Relaxed surfaces of Mo2MgSi2 (P4/mbm)

Miller indices refer to the conventional cell with roughly a = 6.6 Å, c = 3.3 Å. A slab's termination, or an adsorbate's site, needn't be the most stable one. Unless it was free, the lattice is the bulk crystal's, which may come from another functional.

A (210) slab (12 Mg, 24 Mo and 24 Si atoms), relaxed in r2SCAN:
60
Lattice="3.3233 0 0 0 29.5403 0 0 0 23.4421" pbc="T T F"
Mg 1.662 28.251 7.239
Si 1.662 25.445 7.572
Si 1.662 10.647 7.678
Si 1.662 6.942 7.77
Si 1.662 21.741 7.753
Mo 0 23.609 8.345
Mg 1.662 2.935 8.435
Mo 0 8.803 8.387
Mg 1.662 17.751 8.448
Mo 0 0.425 8.899
Mo 0 5.472 8.891
Mo 0 15.271 8.915
Mo 0 20.256 8.869
Mo 0 11.772 9.317
Mo 0 26.6 9.28
Si 1.662 13.631 9.706
Si 1.662 24.753 9.887
Si 1.662 28.408 9.878
Si 1.662 9.934 9.954
Mg 1.662 7.354 10.331
Mg 1.662 22.154 10.304
Si 1.662 15.946 10.545
Si 1.662 19.524 10.547
Si 1.662 1.19 10.557
Si 1.662 4.734 10.567
Mo 0 2.954 11.248
Mo 0 17.729 11.223
Mo 0 9.346 11.744
Mg 1.662 11.816 11.721
Mo 0 14.287 11.698
Mo 0 24.124 11.695
Mg 1.662 26.586 11.721
Mo 0 29.049 11.747
Mo 0 5.903 12.219
Mo 0 20.679 12.194
Si 1.662 4.108 12.895
Si 1.662 7.686 12.897
Si 1.662 18.898 12.876
Si 1.662 22.442 12.885
Mg 1.662 1.478 13.138
Mg 1.662 16.278 13.111
Si 1.662 13.698 13.488
Si 1.662 24.765 13.564
Si 1.662 28.419 13.555
Si 1.662 10.001 13.737
Mo 0 11.861 14.125
Mo 0 26.573 14.162
Mo 0 8.362 14.528
Mo 0 23.208 14.543
Mo 0 3.376 14.574
Mo 0 18.161 14.551
Mg 1.662 5.881 14.994
Mg 1.662 20.697 15.007
Mo 0 0.023 15.097
Mo 0 14.829 15.055
Si 1.662 1.891 15.689
Si 1.662 16.691 15.672
Si 1.662 12.986 15.765
Si 1.662 27.728 15.87
Mg 1.662 24.922 16.203

A (210) slab with C added as an adsorbate (1 C, 24 Mg, 48 Mo and 48 Si atoms), relaxed in r2SCAN with the first 66 atoms held:
121
Lattice="6.6467 0 0 0 29.5403 0 0 0 23.4421" pbc="T T F"
Mg 1.662 28.251 5.989
Mg 4.985 28.251 5.989
Si 1.662 25.445 6.322
Si 4.985 25.445 6.322
Si 1.662 10.647 6.428
Si 4.985 10.647 6.428
Si 1.662 6.942 6.52
Si 4.985 6.942 6.52
Si 1.662 21.741 6.503
Si 4.985 21.741 6.503
Mo 0 8.803 7.137
Mo 3.323 8.803 7.137
Mo 0 23.609 7.095
Mo 3.323 23.609 7.095
Mg 1.662 2.935 7.185
Mg 4.985 2.935 7.185
Mg 1.662 17.751 7.198
Mg 4.985 17.751 7.198
Mo 0 0.425 7.649
Mo 3.323 0.425 7.649
Mo 0 5.472 7.641
Mo 3.323 5.472 7.641
Mo 0 20.256 7.619
Mo 3.323 20.256 7.619
Mo 0 15.271 7.665
Mo 3.323 15.271 7.665
Mo 0 26.6 8.03
Mo 3.323 26.6 8.03
Mo 0 11.772 8.067
Mo 3.323 11.772 8.067
Si 1.662 13.631 8.456
Si 4.985 13.631 8.456
Si 1.662 24.753 8.637
Si 4.985 24.753 8.637
Si 1.662 28.408 8.628
Si 4.985 28.408 8.628
Si 1.662 9.934 8.704
Si 4.985 9.934 8.704
Mg 1.662 7.354 9.081
Mg 4.985 7.354 9.081
Mg 1.662 22.154 9.054
Mg 4.985 22.154 9.054
Si 1.662 1.19 9.307
Si 4.985 1.19 9.307
Si 1.662 4.734 9.317
Si 4.985 4.734 9.317
Si 1.662 15.946 9.295
Si 4.985 15.946 9.295
Si 1.662 19.524 9.297
Si 4.985 19.524 9.297
Mo 0 2.954 9.998
Mo 3.323 2.954 9.998
Mo 0 17.729 9.973
Mo 3.323 17.729 9.973
Mo 0 14.287 10.448
Mo 3.323 14.287 10.448
Mo 0 24.124 10.445
Mo 3.323 24.124 10.445
Mo 0 9.346 10.494
Mo 3.323 9.346 10.494
Mg 1.662 11.816 10.471
Mg 4.985 11.816 10.471
Mg 1.662 26.586 10.471
Mg 4.985 26.586 10.471
Mo 0 29.049 10.497
Mo 3.323 29.049 10.497
Mo 0 20.678 10.944
Mo 3.323 20.678 10.944
Mo 3.326 5.904 10.996
Mo 6.644 5.904 10.996
Si 1.662 4.101 11.644
Si 4.985 4.105 11.644
Si 1.662 7.689 11.579
Si 1.662 18.898 11.626
Si 4.985 18.898 11.625
Si 1.662 22.443 11.633
Si 4.985 22.443 11.633
Si 4.985 7.705 11.69
Mg 1.662 1.461 11.885
Mg 4.985 1.462 11.885
Mg 1.662 16.276 11.859
Mg 4.985 16.273 11.86
Si 1.662 13.699 12.234
Si 4.985 13.692 12.236
Si 1.662 24.763 12.313
Si 4.985 24.763 12.313
Si 1.662 28.408 12.306
Si 4.985 28.409 12.306
Si 1.662 10.031 12.351
Si 4.985 9.99 12.567
Mo 0 11.852 12.876
Mo 3.323 11.852 12.876
Mo 0 26.567 12.909
Mo 3.323 26.567 12.909
Mo 3.334 3.343 13.314
Mo 6.636 3.343 13.314
Mo 3.324 18.154 13.297
Mo 6.646 18.154 13.297
Mo 0 23.203 13.294
Mo 3.323 23.203 13.294
Mo 0.178 8.352 13.385
Mo 3.145 8.352 13.385
Mg 4.985 5.879 13.728
Mo 0.001 0.002 13.847
Mo 3.322 0.002 13.847
Mg 1.662 5.731 13.834
Mo 0.001 14.823 13.804
Mo 3.323 14.823 13.804
Mg 1.662 20.697 13.756
Mg 4.985 20.697 13.755
Si 1.662 1.873 14.436
Si 4.985 1.864 14.444
Si 1.662 16.685 14.42
Si 4.985 16.685 14.421
C 1.662 7.812 14.523
Si 1.662 12.973 14.505
Si 4.985 12.986 14.521
Si 1.662 27.713 14.632
Si 4.985 27.712 14.629
Mg 1.662 24.917 14.953
Mg 4.985 24.915 14.953

A (210) slab with C added as an adsorbate (1 C, 24 Mg, 48 Mo and 48 Si atoms), relaxed in r2SCAN with the first 66 atoms held:
121
Lattice="6.6467 0 0 0 29.5403 0 0 0 23.4421" pbc="T T F"
Mg 1.662 28.251 5.989
Mg 4.985 28.251 5.989
Si 1.662 25.445 6.322
Si 4.985 25.445 6.322
Si 1.662 10.647 6.428
Si 4.985 10.647 6.428
Si 1.662 6.942 6.52
Si 4.985 6.942 6.52
Si 1.662 21.741 6.503
Si 4.985 21.741 6.503
Mo 0 8.803 7.137
Mo 3.323 8.803 7.137
Mo 0 23.609 7.095
Mo 3.323 23.609 7.095
Mg 1.662 2.935 7.185
Mg 4.985 2.935 7.185
Mg 1.662 17.751 7.198
Mg 4.985 17.751 7.198
Mo 0 0.425 7.649
Mo 3.323 0.425 7.649
Mo 0 5.472 7.641
Mo 3.323 5.472 7.641
Mo 0 20.256 7.619
Mo 3.323 20.256 7.619
Mo 0 15.271 7.665
Mo 3.323 15.271 7.665
Mo 0 26.6 8.03
Mo 3.323 26.6 8.03
Mo 0 11.772 8.067
Mo 3.323 11.772 8.067
Si 1.662 13.631 8.456
Si 4.985 13.631 8.456
Si 1.662 24.753 8.637
Si 4.985 24.753 8.637
Si 1.662 28.408 8.628
Si 4.985 28.408 8.628
Si 1.662 9.934 8.704
Si 4.985 9.934 8.704
Mg 1.662 7.354 9.081
Mg 4.985 7.354 9.081
Mg 1.662 22.154 9.054
Mg 4.985 22.154 9.054
Si 1.662 1.19 9.307
Si 4.985 1.19 9.307
Si 1.662 4.734 9.317
Si 4.985 4.734 9.317
Si 1.662 15.946 9.295
Si 4.985 15.946 9.295
Si 1.662 19.524 9.297
Si 4.985 19.524 9.297
Mo 0 2.954 9.998
Mo 3.323 2.954 9.998
Mo 0 17.729 9.973
Mo 3.323 17.729 9.973
Mo 0 14.287 10.448
Mo 3.323 14.287 10.448
Mo 0 24.124 10.445
Mo 3.323 24.124 10.445
Mo 0 9.346 10.494
Mo 3.323 9.346 10.494
Mg 1.662 11.816 10.471
Mg 4.985 11.816 10.471
Mg 1.662 26.586 10.471
Mg 4.985 26.586 10.471
Mo 0 29.049 10.497
Mo 3.323 29.049 10.497
Mo 0 5.902 10.97
Mo 3.323 5.902 10.97
Mo 0.001 20.682 10.968
Mo 3.322 20.682 10.968
Si 1.662 4.105 11.645
Si 4.985 4.106 11.645
Si 1.662 7.687 11.645
Si 4.985 7.687 11.645
Si 1.662 18.892 11.624
Si 4.985 18.891 11.622
Si 1.662 22.464 11.565
Si 4.985 22.447 11.653
Mg 1.662 1.471 11.889
Mg 4.985 1.475 11.889
Mg 1.662 16.267 11.86
Mg 4.985 16.265 11.858
Si 1.662 13.693 12.237
Si 4.985 13.693 12.236
Si 1.662 24.792 12.267
Si 4.985 24.759 12.303
Si 1.662 28.412 12.312
Si 4.985 28.415 12.301
Si 1.662 9.998 12.486
Si 4.985 9.999 12.485
Mo 0.001 11.857 12.877
Mo 3.322 11.857 12.877
Mo 3.324 26.561 12.922
Mo 6.646 26.561 12.922
Mo 0.001 3.368 13.323
Mo 3.322 3.368 13.323
Mo 0 8.359 13.278
Mo 3.323 8.359 13.278
Mo 3.327 18.147 13.292
Mo 6.643 18.147 13.292
Mo 0.12 23.181 13.388
Mo 3.203 23.181 13.388
Mg 1.662 5.879 13.745
Mg 4.985 5.88 13.744
Mg 4.985 20.675 13.732
Mo 3.327 0.009 13.845
Mo 6.643 0.009 13.845
Mo 0.004 14.82 13.808
Mo 3.32 14.82 13.808
Mg 1.662 20.618 13.818
Si 1.662 1.884 14.442
Si 4.985 1.888 14.443
Si 1.662 16.684 14.425
Si 4.985 16.678 14.421
Si 1.662 12.975 14.513
Si 4.985 12.978 14.509
C 1.662 22.793 14.575
Si 4.985 27.72 14.623
Si 1.662 27.755 14.66
Mg 4.985 24.965 14.907
Mg 1.662 25.05 14.96

A (210) slab with O added as an adsorbate (24 Mg, 48 Mo, 1 O and 48 Si atoms), relaxed in r2SCAN with the first 66 atoms held:
121
Lattice="6.6467 0 0 0 29.5403 0 0 0 23.4421" pbc="T T F"
Mg 1.662 28.251 5.989
Mg 4.985 28.251 5.989
Si 1.662 25.445 6.322
Si 4.985 25.445 6.322
Si 1.662 10.647 6.428
Si 4.985 10.647 6.428
Si 1.662 6.942 6.52
Si 4.985 6.942 6.52
Si 1.662 21.741 6.503
Si 4.985 21.741 6.503
Mo 0 8.803 7.137
Mo 3.323 8.803 7.137
Mo 0 23.609 7.095
Mo 3.323 23.609 7.095
Mg 1.662 2.935 7.185
Mg 4.985 2.935 7.185
Mg 1.662 17.751 7.198
Mg 4.985 17.751 7.198
Mo 0 0.425 7.649
Mo 3.323 0.425 7.649
Mo 0 5.472 7.641
Mo 3.323 5.472 7.641
Mo 0 20.256 7.619
Mo 3.323 20.256 7.619
Mo 0 15.271 7.665
Mo 3.323 15.271 7.665
Mo 0 26.6 8.03
Mo 3.323 26.6 8.03
Mo 0 11.772 8.067
Mo 3.323 11.772 8.067
Si 1.662 13.631 8.456
Si 4.985 13.631 8.456
Si 1.662 24.753 8.637
Si 4.985 24.753 8.637
Si 1.662 28.408 8.628
Si 4.985 28.408 8.628
Si 1.662 9.934 8.704
Si 4.985 9.934 8.704
Mg 1.662 7.354 9.081
Mg 4.985 7.354 9.081
Mg 1.662 22.154 9.054
Mg 4.985 22.154 9.054
Si 1.662 1.19 9.307
Si 4.985 1.19 9.307
Si 1.662 4.734 9.317
Si 4.985 4.734 9.317
Si 1.662 15.946 9.295
Si 4.985 15.946 9.295
Si 1.662 19.524 9.297
Si 4.985 19.524 9.297
Mo 0 2.954 9.998
Mo 3.323 2.954 9.998
Mo 0 17.729 9.973
Mo 3.323 17.729 9.973
Mo 0 14.287 10.448
Mo 3.323 14.287 10.448
Mo 0 24.124 10.445
Mo 3.323 24.124 10.445
Mo 0 9.346 10.494
Mo 3.323 9.346 10.494
Mg 1.662 11.816 10.471
Mg 4.985 11.816 10.471
Mg 1.662 26.586 10.471
Mg 4.985 26.586 10.471
Mo 0 29.049 10.497
Mo 3.323 29.049 10.497
Mo 0 20.677 10.945
Mo 3.323 20.677 10.945
Mo 3.325 5.902 11.004
Mo 6.645 5.902 11.004
Si 1.662 4.094 11.639
Si 4.985 4.088 11.64
Si 1.662 7.692 11.554
Si 1.662 18.897 11.626
Si 4.985 18.897 11.626
Si 1.662 22.441 11.633
Si 4.985 22.441 11.633
Si 4.985 7.706 11.697
Mg 1.662 1.458 11.887
Mg 4.985 1.456 11.887
Mg 1.662 16.273 11.859
Mg 4.985 16.272 11.859
Si 1.662 13.697 12.235
Si 4.985 13.694 12.236
Si 1.662 24.761 12.313
Si 4.985 24.761 12.312
Si 1.662 28.407 12.307
Si 4.985 28.407 12.307
Si 1.662 10.045 12.358
Si 4.985 10.005 12.518
Mo 3.326 11.851 12.875
Mo 6.644 11.851 12.875
Mo 0 26.564 12.91
Mo 3.324 26.564 12.91
Mo -0.001 3.339 13.312
Mo 3.324 3.339 13.312
Mo 0.148 8.364 13.341
Mo 3.175 8.364 13.341
Mo 0 18.147 13.295
Mo 3.324 18.147 13.295
Mo 0 23.202 13.293
Mo 3.324 23.202 13.293
Mg 4.985 5.821 13.722
Mg 1.662 5.703 13.841
Mo 0.001 14.816 13.804
Mo 3.322 14.816 13.804
Mg 1.662 20.695 13.757
Mg 4.985 20.695 13.757
Mo 0 -0.001 13.852
Mo 3.323 -0.001 13.852
Si 1.662 1.864 14.442
Si 4.985 1.862 14.442
O 1.662 7.587 14.445
Si 1.662 16.679 14.422
Si 4.985 16.679 14.421
Si 1.662 12.97 14.512
Si 4.985 12.979 14.522
Si 1.662 27.706 14.629
Si 4.985 27.708 14.63
Mg 1.662 24.91 14.954
Mg 4.985 24.912 14.953

A (210) slab with O added as an adsorbate (24 Mg, 48 Mo, 1 O and 48 Si atoms), relaxed in r2SCAN with the first 66 atoms held:
121
Lattice="6.6467 0 0 0 29.5403 0 0 0 23.4421" pbc="T T F"
Mg 1.662 28.251 5.989
Mg 4.985 28.251 5.989
Si 1.662 25.445 6.322
Si 4.985 25.445 6.322
Si 1.662 10.647 6.428
Si 4.985 10.647 6.428
Si 1.662 6.942 6.52
Si 4.985 6.942 6.52
Si 1.662 21.741 6.503
Si 4.985 21.741 6.503
Mo 0 8.803 7.137
Mo 3.323 8.803 7.137
Mo 0 23.609 7.095
Mo 3.323 23.609 7.095
Mg 1.662 2.935 7.185
Mg 4.985 2.935 7.185
Mg 1.662 17.751 7.198
Mg 4.985 17.751 7.198
Mo 0 0.425 7.649
Mo 3.323 0.425 7.649
Mo 0 5.472 7.641
Mo 3.323 5.472 7.641
Mo 0 20.256 7.619
Mo 3.323 20.256 7.619
Mo 0 15.271 7.665
Mo 3.323 15.271 7.665
Mo 0 26.6 8.03
Mo 3.323 26.6 8.03
Mo 0 11.772 8.067
Mo 3.323 11.772 8.067
Si 1.662 13.631 8.456
Si 4.985 13.631 8.456
Si 1.662 24.753 8.637
Si 4.985 24.753 8.637
Si 1.662 28.408 8.628
Si 4.985 28.408 8.628
Si 1.662 9.934 8.704
Si 4.985 9.934 8.704
Mg 1.662 7.354 9.081
Mg 4.985 7.354 9.081
Mg 1.662 22.154 9.054
Mg 4.985 22.154 9.054
Si 1.662 1.19 9.307
Si 4.985 1.19 9.307
Si 1.662 4.734 9.317
Si 4.985 4.734 9.317
Si 1.662 15.946 9.295
Si 4.985 15.946 9.295
Si 1.662 19.524 9.297
Si 4.985 19.524 9.297
Mo 0 2.954 9.998
Mo 3.323 2.954 9.998
Mo 0 17.729 9.973
Mo 3.323 17.729 9.973
Mo 0 14.287 10.448
Mo 3.323 14.287 10.448
Mo 0 24.124 10.445
Mo 3.323 24.124 10.445
Mo 0 9.346 10.494
Mo 3.323 9.346 10.494
Mg 1.662 11.816 10.471
Mg 4.985 11.816 10.471
Mg 1.662 26.586 10.471
Mg 4.985 26.586 10.471
Mo 0 29.049 10.497
Mo 3.323 29.049 10.497
Mo 0 20.678 10.945
Mo 3.323 20.678 10.945
Mo 0 5.914 10.977
Mo 3.323 5.9 10.97
Si 1.678 7.692 11.645
Si 4.969 7.692 11.645
Si 1.662 18.897 11.626
Si 4.985 18.897 11.626
Si 1.662 22.444 11.633
Si 4.985 22.444 11.633
Si 1.66 4.126 11.658
Si 4.986 4.126 11.658
Mg 1.666 1.474 11.883
Mg 4.981 1.474 11.883
Mg 1.661 16.271 11.859
Mg 4.985 16.271 11.859
Si 1.661 13.689 12.237
Si 4.986 13.689 12.237
Si 1.663 24.765 12.313
Si 4.984 24.765 12.313
Si 1.66 28.414 12.304
Si 4.987 28.414 12.304
Si 1.658 9.995 12.46
Si 4.988 9.995 12.46
Mo 0 11.84 12.883
Mo 3.323 11.844 12.878
Mo 0 26.571 12.907
Mo 3.323 26.573 12.911
Mo 0 3.32 13.282
Mo 3.323 3.375 13.35
Mo 0 8.28 13.335
Mo 3.323 8.389 13.295
Mo 0 18.152 13.298
Mo 3.323 18.153 13.297
Mo 0 23.205 13.295
Mo 3.323 23.204 13.295
Mo 0 0.009 13.847
Mo 3.323 0.012 13.837
Mo 0 14.818 13.804
Mo 3.323 14.82 13.809
Mg 1.662 20.698 13.753
Mg 4.985 20.698 13.753
Mg 1.609 5.844 13.876
Mg 5.037 5.844 13.876
Si 1.664 1.876 14.444
Si 4.982 1.876 14.444
Si 1.661 16.682 14.419
Si 4.985 16.682 14.419
Si 1.664 12.977 14.512
Si 4.982 12.977 14.512
O 0 6.876 14.59
Si 1.66 27.72 14.627
Si 4.986 27.72 14.627
Mg 1.66 24.921 14.951
Mg 4.986 24.921 14.951

A (110) slab (4 Mg, 8 Mo and 8 Si atoms), relaxed in r2SCAN with the first 10 atoms held:
20
Lattice="3.3233 0 0 0 9.3415 0 0 0 23.1441" pbc="T T F"
Mg 1.662 4.846 5.901
Mg 1.662 9.166 5.901
Mo 0 7.006 6.972
Si 1.662 2.335 7.052
Mo 0 0.777 8.375
Mo 0 3.893 8.375
Si 1.662 5.807 8.375
Si 1.662 8.205 8.375
Si 1.662 2.335 9.575
Mo 0 7.006 9.933
Mg 1.662 0.026 10.718
Mg 1.662 4.645 10.718
Mo 0 2.335 11.469
Si 1.662 7.006 11.832
Mo 0 5.456 12.986
Mo 0 8.556 12.986
Si 1.662 1.105 13.134
Si 1.662 3.566 13.134
Si 1.662 7.006 14.211
Mo 0 2.335 14.378

A (110) slab (4 Mg, 8 Mo and 8 Si atoms), relaxed in r2SCAN with the first 10 atoms held:
20
Lattice="3.3233 0 0 0 9.3415 0 0 0 23.1441" pbc="T T F"
Mo 0 2.335 6.264
Si 1.662 7.006 6.419
Si 1.662 1.103 7.511
Si 1.662 3.568 7.511
Mo 0 5.457 7.65
Mo 0 8.555 7.65
Si 1.662 7.006 8.797
Mo 0 2.335 9.156
Mg 1.662 0 9.933
Mg 1.662 4.671 9.933
Mo 0 7.006 10.686
Si 1.662 2.335 11.096
Mo 0 0.788 12.235
Mo 0 3.883 12.235
Si 1.662 5.792 12.278
Si 1.662 8.22 12.278
Si 1.662 2.335 13.618
Mo 0 7.006 13.665
Mg 1.662 4.833 14.75
Mg 1.662 9.179 14.75

A (110) slab with C added as an adsorbate (1 C, 8 Mg, 16 Mo and 16 Si atoms), relaxed in r2SCAN with the first 20 atoms held:
41
Lattice="6.6467 0 0 0 9.3415 0 0 0 23.1441" pbc="T T F"
Mg 1.662 4.846 5.901
Mg 4.985 4.846 5.901
Mg 1.662 9.166 5.901
Mg 4.985 9.166 5.901
Mo 0 7.006 6.972
Mo 3.323 7.006 6.972
Si 1.662 2.335 7.052
Si 4.985 2.335 7.052
Mo 0 0.777 8.375
Mo 3.323 0.777 8.375
Mo 0 3.893 8.375
Mo 3.323 3.893 8.375
Si 1.662 5.807 8.375
Si 4.985 5.807 8.375
Si 1.662 8.205 8.375
Si 4.985 8.205 8.375
Si 1.662 2.335 9.575
Si 4.985 2.335 9.575
Mo 0 7.006 9.933
Mo 3.323 7.006 9.933
Mg 1.662 0.006 10.683
Mg 4.985 0.039 10.746
Mg 4.985 4.631 10.747
Mg 1.662 4.665 10.684
Mo 0.019 2.335 11.481
Mo 3.305 2.335 11.481
Si 1.662 7.006 11.832
Si 4.985 7.006 11.834
Si 1.662 1.092 13.009
Si 1.662 3.577 13.01
Mo 3.327 5.455 12.992
Mo 6.643 5.455 12.992
Mo 3.328 8.557 12.991
Mo 6.642 8.557 12.992
Si 4.986 1.097 13.256
Si 4.986 3.574 13.26
Si 1.662 7.007 14.211
Si 4.985 7.007 14.235
Mo 0.209 2.332 14.492
Mo 3.115 2.332 14.492
C 1.662 2.325 15.726

A (110) slab with C added as an adsorbate (1 C, 8 Mg, 16 Mo and 16 Si atoms), relaxed in r2SCAN with the first 20 atoms held:
41
Lattice="6.6467 0 0 0 9.3415 0 0 0 23.1441" pbc="T T F"
Mo 0 2.335 6.264
Mo 3.323 2.335 6.264
Si 1.662 7.006 6.419
Si 4.985 7.006 6.419
Si 1.662 1.103 7.511
Si 4.985 1.103 7.511
Si 1.662 3.568 7.511
Si 4.985 3.568 7.511
Mo 0 5.457 7.65
Mo 3.323 5.457 7.65
Mo 0 8.555 7.65
Mo 3.323 8.555 7.65
Si 1.662 7.006 8.797
Si 4.985 7.006 8.797
Mo 0 2.335 9.156
Mo 3.323 2.335 9.156
Mg 1.662 0 9.933
Mg 4.985 0 9.933
Mg 1.662 4.671 9.933
Mg 4.985 4.671 9.933
Mo 0.001 7.006 10.703
Mo 3.322 7.006 10.703
Si 1.662 2.336 11.107
Si 4.985 2.336 11.094
Mo 0.002 0.792 12.25
Mo 3.321 0.792 12.25
Si 1.662 5.779 12.231
Si 1.662 8.234 12.23
Mo 0.002 3.878 12.252
Mo 3.321 3.878 12.252
Si 4.985 5.796 12.284
Si 4.985 8.218 12.282
Si 4.985 2.336 13.63
Si 1.662 2.335 13.682
Mo 0.112 7.006 13.782
Mo 3.211 7.006 13.782
Mg 4.985 4.806 14.717
Mg 4.985 9.208 14.717
Mg 1.662 4.739 14.763
Mg 1.662 9.273 14.76
C 1.662 7.006 15.021

A (110) slab with O added as an adsorbate (8 Mg, 16 Mo, 1 O and 16 Si atoms), relaxed in r2SCAN with the first 20 atoms held:
41
Lattice="6.6467 0 0 0 9.3415 0 0 0 23.1441" pbc="T T F"
Mg 1.662 4.846 5.901
Mg 4.985 4.846 5.901
Mg 1.662 9.166 5.901
Mg 4.985 9.166 5.901
Mo 0 7.006 6.972
Mo 3.323 7.006 6.972
Si 1.662 2.335 7.052
Si 4.985 2.335 7.052
Mo 0 0.777 8.375
Mo 3.323 0.777 8.375
Mo 0 3.893 8.375
Mo 3.323 3.893 8.375
Si 1.662 5.807 8.375
Si 4.985 5.807 8.375
Si 1.662 8.205 8.375
Si 4.985 8.205 8.375
Si 1.662 2.335 9.575
Si 4.985 2.335 9.575
Mo 0 7.006 9.933
Mo 3.323 7.006 9.933
Mg 1.661 0.003 10.677
Mg 4.985 0.032 10.74
Mg 4.985 4.638 10.74
Mg 1.662 4.668 10.678
Mo 3.336 2.335 11.485
Mo 6.633 2.336 11.485
Si 1.662 7.006 11.84
Si 4.985 7.006 11.835
Si 1.661 1.09 12.987
Si 1.662 3.581 12.988
Mo 3.327 5.444 12.998
Mo 6.643 5.445 12.998
Mo 3.327 8.568 12.998
Mo 6.643 8.568 12.998
Si 4.985 1.119 13.229
Si 4.985 3.552 13.228
Si 1.661 7.006 14.232
Si 4.985 7.006 14.237
Mo 0.208 2.335 14.481
Mo 3.114 2.335 14.481
O 1.66 2.332 15.757

A (110) slab with O added as an adsorbate (8 Mg, 16 Mo, 1 O and 16 Si atoms), relaxed in r2SCAN with the first 20 atoms held:
41
Lattice="6.6467 0 0 0 9.3415 0 0 0 23.1441" pbc="T T F"
Mo 0 2.335 6.264
Mo 3.323 2.335 6.264
Si 1.662 7.006 6.419
Si 4.985 7.006 6.419
Si 1.662 1.103 7.511
Si 4.985 1.103 7.511
Si 1.662 3.568 7.511
Si 4.985 3.568 7.511
Mo 0 5.457 7.65
Mo 3.323 5.457 7.65
Mo 0 8.555 7.65
Mo 3.323 8.555 7.65
Si 1.662 7.006 8.797
Si 4.985 7.006 8.797
Mo 0 2.335 9.156
Mo 3.323 2.335 9.156
Mg 1.662 0 9.933
Mg 4.985 0 9.933
Mg 1.662 4.671 9.933
Mg 4.985 4.671 9.933
Mo 0 7.003 10.701
Mo 3.323 7.01 10.682
Si 1.667 2.342 11.094
Si 4.98 2.342 11.094
Mo 0 0.801 12.181
Mo 3.323 0.79 12.222
Mo 0 3.894 12.231
Mo 3.323 3.878 12.241
Si 1.657 5.8 12.278
Si 4.99 5.8 12.278
Si 1.663 8.219 12.285
Si 4.983 8.219 12.285
Si 1.627 2.313 13.615
Si 5.019 2.313 13.615
Mo 3.323 6.991 13.66
Mo -0.001 7.067 13.768
Mg 1.702 4.803 14.739
Mg 4.944 4.802 14.739
Mg 1.768 9.157 14.894
Mg 4.877 9.158 14.894
O 6.646 8.415 15.21

A (110) slab with O added as an adsorbate (8 Mg, 16 Mo, 1 O and 16 Si atoms), relaxed in r2SCAN with the first 20 atoms held:
41
Lattice="6.6467 0 0 0 9.3415 0 0 0 23.1441" pbc="T T F"
Mg 1.662 4.846 5.901
Mg 4.985 4.846 5.901
Mg 1.662 9.166 5.901
Mg 4.985 9.166 5.901
Mo 0 7.006 6.972
Mo 3.323 7.006 6.972
Si 1.662 2.335 7.052
Si 4.985 2.335 7.052
Mo 0 0.777 8.375
Mo 3.323 0.777 8.375
Mo 0 3.893 8.375
Mo 3.323 3.893 8.375
Si 1.662 5.807 8.375
Si 4.985 5.807 8.375
Si 1.662 8.205 8.375
Si 4.985 8.205 8.375
Si 1.662 2.335 9.575
Si 4.985 2.335 9.575
Mo 0 7.006 9.933
Mo 3.323 7.006 9.933
Mg 1.655 0.024 10.716
Mg 4.994 0.025 10.718
Mg 1.655 4.647 10.716
Mg 4.994 4.646 10.718
Mo 3.324 2.335 11.441
Mo 0.001 2.335 11.477
Si 1.66 7.006 11.836
Si 4.987 7.006 11.836
Mo 3.324 5.439 12.981
Mo 0.001 5.451 13.014
Mo 0.001 8.561 13.014
Mo 3.325 8.573 12.981
Si 1.649 1.116 13.125
Si 4.999 1.117 13.131
Si 1.649 3.555 13.125
Si 4.999 3.554 13.13
Si 1.68 7.006 14.222
Si 4.971 7.006 14.223
Mo 3.313 2.336 14.405
Mo 6.635 2.335 14.597
O 6.519 2.326 16.3
